Relaxed structures from a DFT study of a free-standing (111) film of 5 cation layers cut from monoclinic (P21/c) HfO2; with 1 HF taken up on each face per 49 Å² cell

They can include metastable forms, forms that only their symmetry keeps from distorting, and reference structures, such as a clean host or a free molecule. Many lattices were held, and may come from another functional. Learned potentials proposed many of the starting structures, and made any amorphous part.

A film (2 F, 2 H, 20 Hf and 40 O atoms), relaxed in r2SCAN+rVV10:
64
Lattice="7.2621 0 0 -3.1046 6.6914 0 0 0 28.7" pbc="T T F"
F 4.022 4.581 6.981
H -1.971 5.626 7.124
O -1.193 6.046 7.558
O 1.614 5.437 7.897
O -0.31 1.182 7.957
O 3.453 1.986 8.167
Hf 5.157 0.648 8.612
Hf 1.603 1.132 8.636
Hf 3.22 4.119 8.724
Hf -0.09 4.774 8.887
O 1.28 3.193 9.164
O 5.262 4.113 9.311
O 0.066 6.604 9.719
O 3.08 5.902 9.852
O 5.455 1.6 10.387
O 1.087 0.989 10.622
O 3.268 3.341 10.788
O -0.092 4.374 11.015
Hf 5.243 3.389 11.311
Hf 1.409 2.938 11.472
Hf 6.488 0.217 11.593
Hf -0.47 6.46 11.749
O -2.35 5.474 12.044
O 1.505 6.507 12.252
O -0.465 2.197 12.441
O 2.369 1.509 12.729
O 1.852 3.958 13.178
O 4.652 3.231 13.392
O -0.404 5.577 13.675
O 3.466 6.639 13.83
Hf 1.573 5.68 14.228
Hf -2.314 5.171 14.255
Hf 2.824 2.54 14.445
Hf 6.198 2.031 14.472
O 4.306 1.072 14.87
O 0.913 2.135 15.025
O 3.119 4.48 15.308
O -1.343 3.753 15.522
O -1.859 6.202 15.97
O 0.974 5.515 16.259
O 6.266 1.204 16.448
O 2.859 2.237 16.656
Hf 0.979 1.251 16.951
Hf 4.388 0.803 17.107
Hf -0.9 4.773 17.228
Hf 2.528 4.322 17.389
O 0.601 3.337 17.685
O 4.503 4.37 17.911
O 2.527 0.03 18.078
O 2.316 6.111 18.313
O 4.692 1.809 18.848
O 0.444 1.107 18.981
O 2.51 3.598 19.389
O -0.77 4.517 19.535
Hf 0.599 2.937 19.813
Hf 4.551 3.593 19.976
Hf 5.719 0.371 20.087
Hf -1.093 6.579 20.064
O 4.318 5.725 20.533
O 0.819 6.529 20.743
O 6.157 2.274 20.803
O 1.702 1.664 21.142
H 2.48 2.085 21.576
F 3.749 3.13 21.719

A film (2 F, 2 H, 20 Hf and 40 O atoms), relaxed in r2SCAN+rVV10:
64
Lattice="7.2621 0 0 -3.1046 6.6914 0 0 0 29.1" pbc="T T F"
H -1.351 5.901 6.981
F -0.495 3.604 7.477
O -0.935 6.187 7.797
O 1.825 5.301 8.294
O -0.241 0.898 8.428
O 3.52 2.063 8.579
Hf 5.182 0.562 9.061
Hf 1.662 1.096 9.051
Hf -0.087 4.629 9.068
Hf 3.209 4.054 9.32
O 1.292 3.112 9.644
O 5.205 4.262 9.717
O 0.072 6.557 10.028
O 2.935 5.843 10.408
O 5.534 1.637 10.761
O 1.103 0.927 11.037
O 3.286 3.287 11.229
O -0.101 4.345 11.39
Hf 5.285 3.4 11.741
Hf 1.375 2.9 11.891
Hf 6.5 0.217 12.039
Hf -0.454 6.414 12.089
O -2.358 5.456 12.459
O 1.489 6.569 12.678
O -0.452 2.205 12.865
O 2.342 1.465 13.139
O 1.876 3.959 13.555
O 4.662 3.213 13.791
O -0.399 5.526 14.046
O 3.465 6.637 14.24
Hf 1.559 5.673 14.622
Hf -2.312 5.166 14.658
Hf 2.818 2.522 14.829
Hf 6.192 2.027 14.893
O 4.3 1.064 15.281
O 0.907 2.15 15.433
O 3.115 4.471 15.699
O -1.36 3.747 15.935
O -1.843 6.208 16.359
O 0.97 5.507 16.656
O 6.267 1.194 16.854
O 2.857 2.234 17.056
Hf 0.981 1.251 17.354
Hf 4.382 0.797 17.508
Hf -0.901 4.772 17.632
Hf 2.526 4.316 17.78
O 0.596 3.334 18.086
O 4.499 4.38 18.311
O 2.524 0.029 18.479
O 2.305 6.103 18.714
O 4.692 1.809 19.244
O 0.442 1.104 19.382
O 2.508 3.591 19.785
O -0.774 4.517 19.935
Hf 0.596 2.936 20.212
Hf 4.546 3.591 20.375
Hf 5.714 0.369 20.485
Hf -1.099 6.578 20.466
O 4.313 5.724 20.934
O 0.814 6.53 21.145
O 6.153 2.272 21.2
O 1.697 1.664 21.543
H 2.476 2.083 21.976
F 3.747 3.13 22.119

A film (2 F, 2 H, 20 Hf and 40 O atoms), relaxed in r2SCAN+rVV10:
64
Lattice="7.2621 0 0 -3.1046 6.6914 0 0 0 28.7" pbc="T T F"
F 4.018 4.576 6.997
H -1.976 5.619 7.138
O -1.197 6.04 7.571
O 1.611 5.432 7.916
O -0.314 1.179 7.972
O 3.449 1.981 8.184
Hf 5.154 0.644 8.631
Hf 1.599 1.126 8.648
Hf 3.217 4.115 8.741
Hf -0.095 4.768 8.901
O 1.276 3.188 9.181
O 5.257 4.109 9.329
O 0.059 6.598 9.732
O 3.078 5.899 9.868
O 5.45 1.597 10.405
O 1.082 0.983 10.634
O 3.264 3.338 10.806
O -0.097 4.369 11.03
Hf 5.238 3.388 11.333
Hf 1.402 2.931 11.479
Hf 6.487 0.213 11.61
Hf -0.479 6.452 11.761
O -2.353 5.47 12.062
O 1.502 6.493 12.258
O -0.47 2.193 12.457
O 2.365 1.503 12.738
O 1.845 3.947 13.188
O 4.651 3.234 13.419
O -0.408 5.581 13.691
O 3.463 6.635 13.845
Hf 1.575 5.672 14.222
Hf -2.309 5.176 14.296
Hf 6.197 2.034 14.492
Hf 2.817 2.533 14.452
O 4.301 1.06 14.869
O 0.909 2.129 15.045
O 3.103 4.477 15.324
O -1.328 3.756 15.545
O -1.874 6.203 16.012
O 0.957 5.505 16.259
O 6.25 1.205 16.464
O 2.865 2.229 16.651
Hf 0.961 1.276 16.996
Hf 4.362 0.776 17.076
Hf -0.846 4.776 17.258
Hf 2.499 4.289 17.387
O 0.648 3.337 17.722
O 4.519 4.299 17.877
O 2.507 0.064 18.098
O 2.305 6.082 18.306
O 4.667 1.754 18.831
O 0.353 1.087 19.007
O 2.582 3.578 19.422
O -0.788 4.53 19.483
Hf 4.616 3.591 19.801
Hf 5.816 0.425 20.006
Hf 0.72 2.972 20.122
Hf -1.227 6.623 20.075
O 4.259 5.657 20.543
O 6.005 2.316 20.819
O 0.862 6.503 20.794
O 1.691 1.55 21.124
H 0.922 5.646 21.297
F 0.861 4.159 21.703
